Relaxed structures from a DFT study of Ti at the Σ3 (112)[1-10] symmetric tilt grain boundary in fcc Al

They can include metastable forms and reference structures, such as a clean host or a free molecule. Learned potentials proposed many of the starting structures, and made any amorphous part.

A slab (Al127Ti), relaxed in r2SCAN with the first 16 atoms held:
128
Lattice="5.6493 6.9189 0 -5.6493 6.9189 0 0 0 38.37" pbc="T T F"
Al -4.946 6.521 17.915
Al -2.121 6.521 17.915
Al 0.703 6.521 17.915
Al 3.528 6.521 17.915
Al -0.709 1.93 18.584
Al -3.533 8.849 18.584
Al -0.709 8.849 18.584
Al 2.116 8.849 18.584
Al -3.533 4.887 19.699
Al -0.709 4.887 19.699
Al 2.116 4.887 19.699
Al -0.709 11.806 19.699
Al -2.121 2.717 20.74
Al 0.703 2.718 20.74
Al -2.121 9.636 20.74
Al 0.703 9.636 20.74
Al 0.726 1.968 6.463
Al -2.099 8.888 6.461
Al 0.725 8.89 6.461
Al 3.549 8.888 6.463
Al -0.688 4.228 7.239
Al 2.136 4.227 7.242
Al -0.689 11.146 7.24
Al 2.136 11.147 7.239
Al -4.929 6.532 7.937
Al -2.103 6.531 7.938
Al 0.722 6.531 7.937
Al 3.546 6.532 7.941
Al -0.686 1.933 8.891
Al -3.51 8.852 8.891
Al -0.685 8.852 8.89
Al 2.139 8.852 8.891
Al -2.099 4.242 9.699
Al 0.725 4.241 9.701
Al -2.1 11.159 9.702
Al 0.726 11.16 9.7
Al -3.516 6.552 10.461
Al -0.691 6.553 10.462
Al 2.134 6.552 10.462
Al 4.959 6.552 10.461
Al 0.719 1.931 11.306
Al -2.106 8.85 11.305
Al 0.718 8.851 11.306
Al 3.544 8.85 11.306
Al -0.699 4.248 12.123
Al 2.125 4.249 12.123
Al -0.7 11.169 12.123
Al 2.126 11.168 12.123
Al -4.939 6.549 12.932
Al -2.114 6.548 12.933
Al 0.708 6.549 12.934
Al 3.534 6.549 12.931
Al -0.702 1.929 13.747
Al -3.527 8.85 13.747
Al 2.123 8.85 13.747
Al -0.702 8.85 13.746
Al -2.119 4.234 14.561
Al 0.706 4.235 14.562
Al -2.117 11.157 14.561
Al 0.705 11.157 14.563
Al -3.532 6.538 15.405
Al -0.707 6.539 15.404
Al 2.116 6.538 15.404
Al 4.942 6.538 15.405
Al 0.703 1.925 16.172
Al -2.12 8.843 16.17
Al 0.703 8.842 16.171
Al 3.528 8.843 16.171
Al -0.706 4.225 16.988
Al 2.119 4.225 16.988
Al -0.706 11.143 16.992
Al 2.12 11.143 16.989
Al -3.528 7.293 21.245
Al -0.705 7.291 21.247
Al 2.116 7.291 21.24
Al 4.944 7.293 21.25
Al -2.121 5.058 22.188
Al 0.706 5.056 22.188
Al 3.528 5.051 22.192
Al 0.704 11.971 22.194
Al -0.704 2.737 23.089
Al 2.124 2.736 23.098
Al -0.705 9.658 23.11
Al 2.116 9.652 23.095
Al -4.941 7.348 23.774
Al -2.11 7.346 23.794
Al 0.707 7.346 23.79
Al 3.535 7.347 23.769
Al -3.528 5.057 24.647
Al -0.699 5.059 24.643
Al 2.127 5.056 24.644
Al -0.701 11.973 24.655
Al -2.105 2.743 25.491
Al 0.705 2.745 25.49
Al -2.117 9.663 25.516
Al 0.722 9.659 25.518
Al -3.545 7.348 26.261
Al 2.15 7.348 26.261
Al -0.695 7.354 26.279
Al 4.951 7.36 26.252
Al -2.105 5.039 27.098
Al 0.721 5.041 27.095
Al 3.566 5.038 27.128
Al 0.701 11.952 27.132
Al -0.694 2.715 27.942
Al 2.151 9.654 27.946
Al 2.111 2.737 27.951
Al -0.691 9.672 27.962
Al -4.951 7.306 28.736
Al 3.563 7.311 28.733
Al -2.12 7.373 28.695
Al 0.739 7.372 28.694
Al -0.685 5.05 29.488
Al -3.524 5.061 29.514
Al 2.144 5.068 29.516
Ti -0.695 11.912 29.585
Al -2.111 2.739 30.423
Al 0.724 2.733 30.424
Al -2.106 9.686 30.427
Al 0.719 9.69 30.431
Al -0.691 7.367 31.136
Al -3.47 7.433 31.182
Al 2.087 7.441 31.18
Al 4.961 7.391 31.17
Al -2.087 5.101 31.932
Al 0.711 5.101 31.928
Al 3.459 5.204 31.948
Al 0.811 12.113 31.944

A slab (Al127Ti), relaxed in r2SCAN with the first 16 atoms held:
128
Lattice="5.6493 6.9189 0 -5.6493 6.9189 0 0 0 38.37" pbc="T T F"
Al -4.946 6.521 17.915
Al -2.121 6.521 17.915
Al 0.703 6.521 17.915
Al 3.528 6.521 17.915
Al -0.709 1.93 18.584
Al -3.533 8.849 18.584
Al -0.709 8.849 18.584
Al 2.116 8.849 18.584
Al -3.533 4.887 19.699
Al -0.709 4.887 19.699
Al 2.116 4.887 19.699
Al -0.709 11.806 19.699
Al -2.121 2.717 20.74
Al 0.703 2.718 20.74
Al -2.121 9.636 20.74
Al 0.703 9.636 20.74
Al 0.719 1.975 6.462
Al -2.103 8.894 6.465
Al 0.726 8.896 6.463
Al 3.548 8.896 6.459
Al -0.69 4.236 7.24
Al 2.132 4.234 7.242
Al -0.69 11.154 7.242
Al 2.135 11.155 7.239
Al -4.93 6.54 7.939
Al -2.106 6.54 7.939
Al 0.719 6.539 7.94
Al 3.544 6.54 7.94
Al -0.688 1.941 8.89
Al -3.514 8.86 8.892
Al -0.687 8.86 8.892
Al 2.137 8.861 8.89
Al -2.102 4.248 9.701
Al 0.722 4.249 9.702
Al -2.102 11.169 9.702
Al 0.723 11.168 9.701
Al -3.518 6.56 10.46
Al -0.693 6.56 10.461
Al 2.132 6.56 10.461
Al 4.955 6.56 10.461
Al 0.715 1.938 11.307
Al -2.108 8.858 11.306
Al 0.719 8.858 11.306
Al 3.542 8.857 11.306
Al -0.702 4.256 12.124
Al 2.122 4.257 12.124
Al -0.702 11.176 12.123
Al 2.121 11.175 12.123
Al -4.942 6.556 12.934
Al -2.118 6.556 12.931
Al 0.708 6.556 12.932
Al 3.532 6.556 12.933
Al -0.705 1.937 13.747
Al -3.529 8.856 13.748
Al -0.704 8.857 13.747
Al 2.121 8.856 13.747
Al -2.121 4.243 14.563
Al 0.704 4.243 14.566
Al -2.119 11.162 14.566
Al 0.705 11.162 14.564
Al -3.534 6.544 15.406
Al -0.709 6.544 15.405
Al 2.116 6.545 15.405
Al 4.942 6.545 15.407
Al 0.704 1.929 16.173
Al -2.122 8.846 16.173
Al 0.704 8.846 16.172
Al 3.528 8.847 16.17
Al -0.707 4.227 16.99
Al 2.118 4.227 16.99
Al -0.706 11.146 16.991
Al 2.118 11.147 16.99
Al -0.712 7.292 21.246
Al 2.11 7.294 21.23
Al 4.944 7.294 21.233
Al -3.529 7.294 21.252
Al -2.12 5.052 22.195
Al 0.701 5.054 22.188
Al 3.528 5.055 22.184
Al 0.706 11.973 22.189
Al -0.704 2.735 23.099
Al 2.119 2.731 23.099
Al -0.703 9.652 23.098
Al 2.119 9.656 23.099
Al -4.939 7.346 23.785
Al 0.709 7.345 23.779
Al -2.115 7.351 23.802
Al 3.533 7.351 23.761
Al 2.128 5.06 24.626
Al -0.699 11.979 24.627
Al -3.52 5.057 24.655
Al -0.7 5.058 24.654
Al 0.713 2.743 25.507
Al -2.109 2.752 25.519
Al -2.109 9.666 25.505
Al 0.716 9.664 25.51
Al 2.134 7.365 26.236
Al 4.947 7.364 26.237
Al -3.521 7.361 26.276
Al -0.689 7.357 26.276
Al -2.101 5.047 27.12
Al 0.738 5.041 27.089
Al 3.547 5.052 27.058
Al 0.706 11.957 27.095
Al -0.691 2.736 27.984
Al 2.141 2.734 27.969
Al -0.697 9.66 27.969
Al 2.135 9.656 27.986
Al -4.942 7.336 28.692
Al 0.74 7.337 28.691
Al 3.545 7.313 28.676
Al -2.1 7.392 28.728
Al 2.156 5.006 29.508
Al -3.517 5.067 29.523
Al -0.675 5.068 29.524
Al -0.703 11.924 29.511
Ti -2.102 9.669 30.409
Al -2.101 2.73 30.494
Al 0.74 2.73 30.479
Al 0.705 9.645 30.48
Al 2.133 7.343 31.123
Al 4.968 7.339 31.118
Al -3.49 7.385 31.154
Al -0.706 7.389 31.161
Al -2.094 5.045 31.947
Al 0.719 5.109 31.944
Al 3.552 5.125 31.927
Al 0.741 12.027 31.937

A slab (Al127Ti), relaxed in r2SCAN with the first 16 atoms held:
128
Lattice="5.6493 6.9189 0 -5.6493 6.9189 0 0 0 38.37" pbc="T T F"
Al -4.946 6.521 17.915
Al -2.121 6.521 17.915
Al 0.703 6.521 17.915
Al 3.528 6.521 17.915
Al -0.709 1.93 18.584
Al -3.533 8.849 18.584
Al -0.709 8.849 18.584
Al 2.116 8.849 18.584
Al -3.533 4.887 19.699
Al -0.709 4.887 19.699
Al 2.116 4.887 19.699
Al -0.709 11.806 19.699
Al -2.121 2.717 20.74
Al 0.703 2.718 20.74
Al -2.121 9.636 20.74
Al 0.703 9.636 20.74
Al 0.725 1.978 6.461
Al -2.099 8.898 6.464
Al 0.727 8.899 6.462
Al 3.55 8.898 6.461
Al -0.687 4.237 7.24
Al 2.137 4.237 7.238
Al -0.688 11.156 7.241
Al 2.137 11.156 7.239
Al -4.927 6.541 7.938
Al -2.103 6.541 7.94
Al 0.722 6.541 7.939
Al 3.546 6.541 7.939
Al -0.686 1.942 8.891
Al -3.51 8.862 8.89
Al -0.685 8.863 8.892
Al 2.139 8.863 8.89
Al -2.1 4.251 9.701
Al 0.726 4.25 9.701
Al -2.099 11.169 9.702
Al 0.726 11.171 9.701
Al -3.516 6.562 10.462
Al -0.691 6.562 10.463
Al 2.133 6.561 10.462
Al 4.958 6.561 10.462
Al 0.72 1.94 11.306
Al -2.107 8.859 11.306
Al 0.721 8.86 11.306
Al 3.545 8.859 11.307
Al -0.7 4.256 12.124
Al 2.124 4.257 12.124
Al -0.7 11.177 12.124
Al 2.125 11.177 12.124
Al -4.94 6.559 12.933
Al -2.115 6.558 12.933
Al 0.709 6.557 12.932
Al 3.533 6.558 12.934
Al -0.703 1.939 13.748
Al -3.528 8.857 13.747
Al -0.703 8.857 13.746
Al 2.123 8.858 13.748
Al -2.118 4.245 14.563
Al 0.705 4.244 14.563
Al -2.12 11.161 14.563
Al 0.705 11.163 14.563
Al -3.533 6.545 15.408
Al -0.709 6.545 15.405
Al 2.116 6.546 15.407
Al 4.941 6.547 15.405
Al 0.703 1.93 16.172
Al -2.121 8.849 16.172
Al 0.705 8.848 16.172
Al 3.528 8.848 16.172
Al -0.706 4.231 16.992
Al 2.119 4.227 16.99
Al -0.706 11.144 16.99
Al 2.119 11.146 16.99
Al -3.528 7.296 21.249
Al -0.705 7.29 21.227
Al 2.114 7.297 21.239
Al 4.941 7.298 21.236
Al -2.118 5.054 22.191
Al 0.702 5.054 22.19
Al 3.523 5.057 22.182
Al 0.705 11.977 22.18
Al -0.705 2.735 23.099
Al 2.118 2.736 23.096
Al -0.704 9.656 23.09
Al 2.122 9.655 23.097
Al -4.939 7.347 23.78
Al -2.114 7.348 23.786
Al 0.713 7.348 23.783
Al 3.534 7.349 23.776
Al -3.521 5.063 24.637
Al -0.7 5.062 24.648
Al 2.127 5.062 24.636
Al -0.697 11.982 24.623
Al 0.712 2.75 25.517
Al -2.102 2.75 25.514
Al -2.108 9.668 25.488
Al 0.716 9.669 25.489
Al -3.519 7.365 26.259
Al -0.694 7.364 26.263
Al 2.134 7.365 26.263
Al 4.955 7.37 26.265
Al -2.108 5.048 27.102
Al 0.736 5.044 27.098
Al 3.556 5.054 27.067
Al 0.716 11.974 27.069
Al -0.688 9.658 27.927
Al 2.144 2.735 27.957
Al -0.687 2.755 27.993
Al 2.132 9.654 27.959
Al -2.094 7.346 28.714
Al 0.724 7.345 28.715
Al -4.922 7.354 28.713
Al 3.555 7.353 28.716
Al -3.539 5.023 29.51
Al 2.179 5.021 29.505
Al -0.681 5.071 29.522
Al -0.681 11.944 29.484
Al -2.069 9.622 30.438
Al 0.701 9.622 30.436
Al -2.09 2.759 30.495
Al 0.719 2.755 30.496
Ti -0.685 7.327 31.095
Al -3.496 7.353 31.164
Al 2.134 7.351 31.154
Al 4.971 7.357 31.156
Al -2.118 5.117 31.909
Al 0.755 5.118 31.9
Al 3.58 5.079 31.923
Al 0.712 11.99 31.927

A slab (Al127Ti), relaxed in r2SCAN with the first 16 atoms held:
128
Lattice="5.6493 6.9189 0 -5.6493 6.9189 0 0 0 38.37" pbc="T T F"
Al -4.946 6.521 17.915
Al -2.121 6.521 17.915
Al 0.703 6.521 17.915
Al 3.528 6.521 17.915
Al -0.709 1.93 18.584
Al -3.533 8.849 18.584
Al -0.709 8.849 18.584
Al 2.116 8.849 18.584
Al -3.533 4.887 19.699
Al -0.709 4.887 19.699
Al 2.116 4.887 19.699
Al -0.709 11.806 19.699
Al -2.121 2.717 20.74
Al 0.703 2.718 20.74
Al -2.121 9.636 20.74
Al 0.703 9.636 20.74
Al 0.711 1.968 6.477
Al 3.559 8.887 6.474
Al -2.188 8.99 6.459
Al 0.808 8.979 6.462
Al -3.472 4.301 7.213
Al 2.087 4.306 7.217
Al -0.687 11.175 7.231
Al -0.692 4.234 7.256
Al -4.923 6.518 7.992
Al 3.54 6.523 7.996
Al -2.106 6.551 7.986
Al 0.722 6.552 7.986
Ti -0.694 8.773 8.823
Al -0.685 1.92 8.911
Al 2.125 8.847 8.887
Al -3.506 8.857 8.885
Al -2.121 4.24 9.702
Al 0.742 4.24 9.705
Al -2.084 11.097 9.669
Al 0.7 11.091 9.664
Al -3.535 6.527 10.468
Al -0.688 6.538 10.46
Al 2.156 6.523 10.476
Al 4.959 6.506 10.477
Al 0.72 1.911 11.301
Al -2.081 8.825 11.273
Al 0.702 8.822 11.268
Al 3.547 8.829 11.3
Al -0.694 4.231 12.107
Al 2.153 4.223 12.126
Al 2.105 11.142 12.125
Al -0.696 11.153 12.135
Al -2.116 6.541 12.925
Al 0.727 6.537 12.921
Al -4.942 6.541 12.953
Al 3.548 6.54 12.953
Al -0.696 1.929 13.746
Al -3.52 8.846 13.743
Al -0.698 8.84 13.736
Al 2.125 8.845 13.74
Al -2.107 4.233 14.553
Al 0.708 4.233 14.554
Al -2.112 11.153 14.577
Al 0.71 11.154 14.574
Al -3.523 6.54 15.403
Al -0.702 6.543 15.387
Al 2.12 6.539 15.407
Al 4.949 6.543 15.417
Al 0.71 1.928 16.173
Al -2.117 8.841 16.167
Al 0.708 8.842 16.167
Al 3.531 8.848 16.172
Al -0.701 4.225 16.984
Al 2.119 4.222 16.99
Al -0.7 11.143 16.99
Al 2.128 11.143 16.986
Al -3.535 7.296 21.247
Al -0.709 7.293 21.239
Al 2.118 7.294 21.245
Al 4.94 7.294 21.243
Al -2.124 5.055 22.189
Al 0.702 5.055 22.188
Al 3.526 5.056 22.189
Al 0.699 11.976 22.188
Al -0.709 2.738 23.097
Al 2.114 2.736 23.097
Al -0.71 9.655 23.096
Al 2.115 9.655 23.096
Al 3.53 7.349 23.782
Al -4.946 7.35 23.781
Al -2.119 7.351 23.782
Al 0.704 7.351 23.78
Al -3.529 5.064 24.639
Al -0.705 5.065 24.64
Al 2.12 5.065 24.638
Al -0.705 11.982 24.639
Al -2.116 2.757 25.507
Al 0.707 2.757 25.507
Al -2.117 9.676 25.509
Al 0.708 9.675 25.508
Al -3.526 7.376 26.26
Al -0.701 7.377 26.261
Al 2.124 7.375 26.259
Al 4.949 7.375 26.261
Al -2.106 5.065 27.09
Al 0.717 5.065 27.089
Al 3.542 5.064 27.09
Al 0.719 11.984 27.089
Al -0.694 2.765 27.956
Al 2.131 2.765 27.955
Al -0.693 9.684 27.956
Al 2.131 9.685 27.956
Al -4.926 7.377 28.695
Al -2.101 7.375 28.692
Al 0.725 7.375 28.694
Al 3.549 7.377 28.695
Al -3.508 5.066 29.507
Al -0.683 5.066 29.506
Al 2.141 5.066 29.507
Al -0.684 11.985 29.506
Al -2.104 2.748 30.478
Al 0.72 2.749 30.476
Al -2.104 9.668 30.473
Al 0.72 9.668 30.476
Al -3.51 7.361 31.146
Al -0.686 7.362 31.147
Al 2.139 7.363 31.15
Al 4.964 7.363 31.15
Al -2.095 5.106 31.942
Al 0.729 5.108 31.942
Al 3.553 5.106 31.942
Al 0.73 12.024 31.941
